Relaxed structures: NiAl(110) on N-ended TaN(0001) (tungsten carbide structure)

The metal film is strained to fit the substrate, and the learned potential PET-MAD placed it. DFT then relaxed the substrate's upper half and the film's two nearest planes, with the rest of the film rigid.

The substrate's slab alone (33 N and 33 Ta atoms), relaxed in r2SCAN+rVV10:
66
Lattice="-4.3947 2.5373 0 -5.8597 -15.2238 0 0 0 25.6641" pbc="T T F"
Ta -7.32 -12.69 5.5
Ta -8.785 -10.152 5.5
Ta -5.855 -10.152 5.5
Ta -7.32 -7.615 5.5
Ta -4.39 -7.615 5.5
Ta -5.855 -5.078 5.5
Ta -2.925 -5.078 5.5
Ta -4.39 -2.54 5.5
Ta -1.46 -2.54 5.5
Ta -2.925 -0.003 5.5
Ta -4.39 2.534 5.5
N -5.86 -13.531 6.962
N -7.325 -10.994 6.962
N -4.395 -10.994 6.962
N -5.86 -8.457 6.962
N -7.325 -5.92 6.962
N -4.395 -5.92 6.962
N -5.86 -3.382 6.962
N -2.93 -3.382 6.962
N -4.395 -0.845 6.962
N -1.465 -0.845 6.962
N -2.93 1.692 6.962
Ta -7.325 -12.686 8.377
Ta -8.79 -10.149 8.377
Ta -5.86 -10.149 8.377
Ta -7.325 -7.612 8.377
Ta -4.395 -7.612 8.377
Ta -5.86 -5.075 8.377
Ta -2.93 -5.075 8.377
Ta -4.395 -2.537 8.377
Ta -1.465 -2.537 8.377
Ta -2.93 0 8.377
Ta 0 0 8.377
N -5.86 -13.532 9.773
N -7.325 -10.995 9.773
N -4.395 -10.995 9.773
N -5.86 -8.457 9.773
N -7.325 -5.92 9.773
N -4.395 -5.92 9.773
N -5.86 -3.383 9.773
N -2.93 -3.383 9.773
N -4.395 -0.846 9.773
N -1.465 -0.846 9.773
N -2.93 1.692 9.773
Ta -10.252 -12.686 11.346
Ta -7.322 -12.686 11.346
Ta -8.787 -10.149 11.346
Ta -5.857 -10.149 11.346
Ta -7.322 -7.611 11.346
Ta -4.392 -7.611 11.346
Ta -5.857 -5.074 11.346
Ta -2.927 -5.074 11.346
Ta -4.392 -2.537 11.346
Ta -1.462 -2.537 11.346
Ta -2.927 0.001 11.346
N -8.785 -13.532 12.383
N -5.855 -13.532 12.383
N -7.32 -10.995 12.383
N -4.39 -10.995 12.383
N -5.855 -8.458 12.383
N -7.32 -5.92 12.383
N -4.39 -5.92 12.383
N -5.855 -3.383 12.383
N -2.925 -3.383 12.383
N -4.39 -0.846 12.383
N -1.46 -0.846 12.383

The strained film alone (28 Al and 28 Ni atoms), relaxed in r2SCAN+rVV10:
56
Lattice="-4.3947 2.5373 0 -5.8597 -15.2238 0 0 0 25.6641" pbc="T T F"
Al -7.682 -11.565 14.635
Al -8.101 -8.665 14.635
Al -4.124 -8.302 14.635
Al -4.543 -5.403 14.635
Al -4.961 -2.503 14.635
Al -0.985 -2.14 14.635
Al -1.404 0.759 14.635
Ni -5.484 -12.833 14.834
Ni -5.903 -9.934 14.834
Ni -6.321 -7.034 14.834
Ni -6.74 -4.134 14.834
Ni -2.764 -3.772 14.834
Ni -3.182 -0.872 14.834
Ni -3.601 2.028 14.834
Ni -7.473 -13.014 16.742
Al -9.67 -11.746 16.711
Al -5.694 -11.383 16.711
Ni -7.892 -10.115 16.742
Ni -3.915 -9.752 16.742
Al -6.113 -8.484 16.711
Ni -4.334 -6.852 16.742
Al -6.531 -5.584 16.711
Al -2.555 -5.221 16.711
Ni -4.752 -3.953 16.742
Al -2.974 -2.322 16.711
Ni -5.171 -1.053 16.742
Ni -1.195 -0.69 16.742
Al -3.392 0.578 16.711
Ni -5.485 -12.833 18.708
Al -7.682 -11.564 18.708
Ni -5.904 -9.933 18.708
Al -8.101 -8.664 18.708
Al -4.125 -8.302 18.708
Ni -6.322 -7.033 18.708
Al -4.543 -5.402 18.708
Ni -6.741 -4.134 18.708
Ni -2.764 -3.771 18.708
Al -4.962 -2.502 18.708
Al -0.986 -2.14 18.708
Ni -3.183 -0.871 18.708
Al -1.404 0.76 18.708
Ni -3.602 2.028 18.708
Ni -7.473 -13.014 20.728
Al -9.671 -11.745 20.728
Al -5.694 -11.383 20.728
Ni -7.892 -10.114 20.728
Ni -3.915 -9.752 20.728
Al -6.113 -8.483 20.728
Ni -4.334 -6.852 20.728
Al -6.531 -5.583 20.728
Al -2.555 -5.221 20.728
Ni -4.752 -3.952 20.728
Al -2.974 -2.321 20.728
Ni -5.171 -1.053 20.728
Ni -1.195 -0.69 20.728
Al -3.392 0.579 20.728
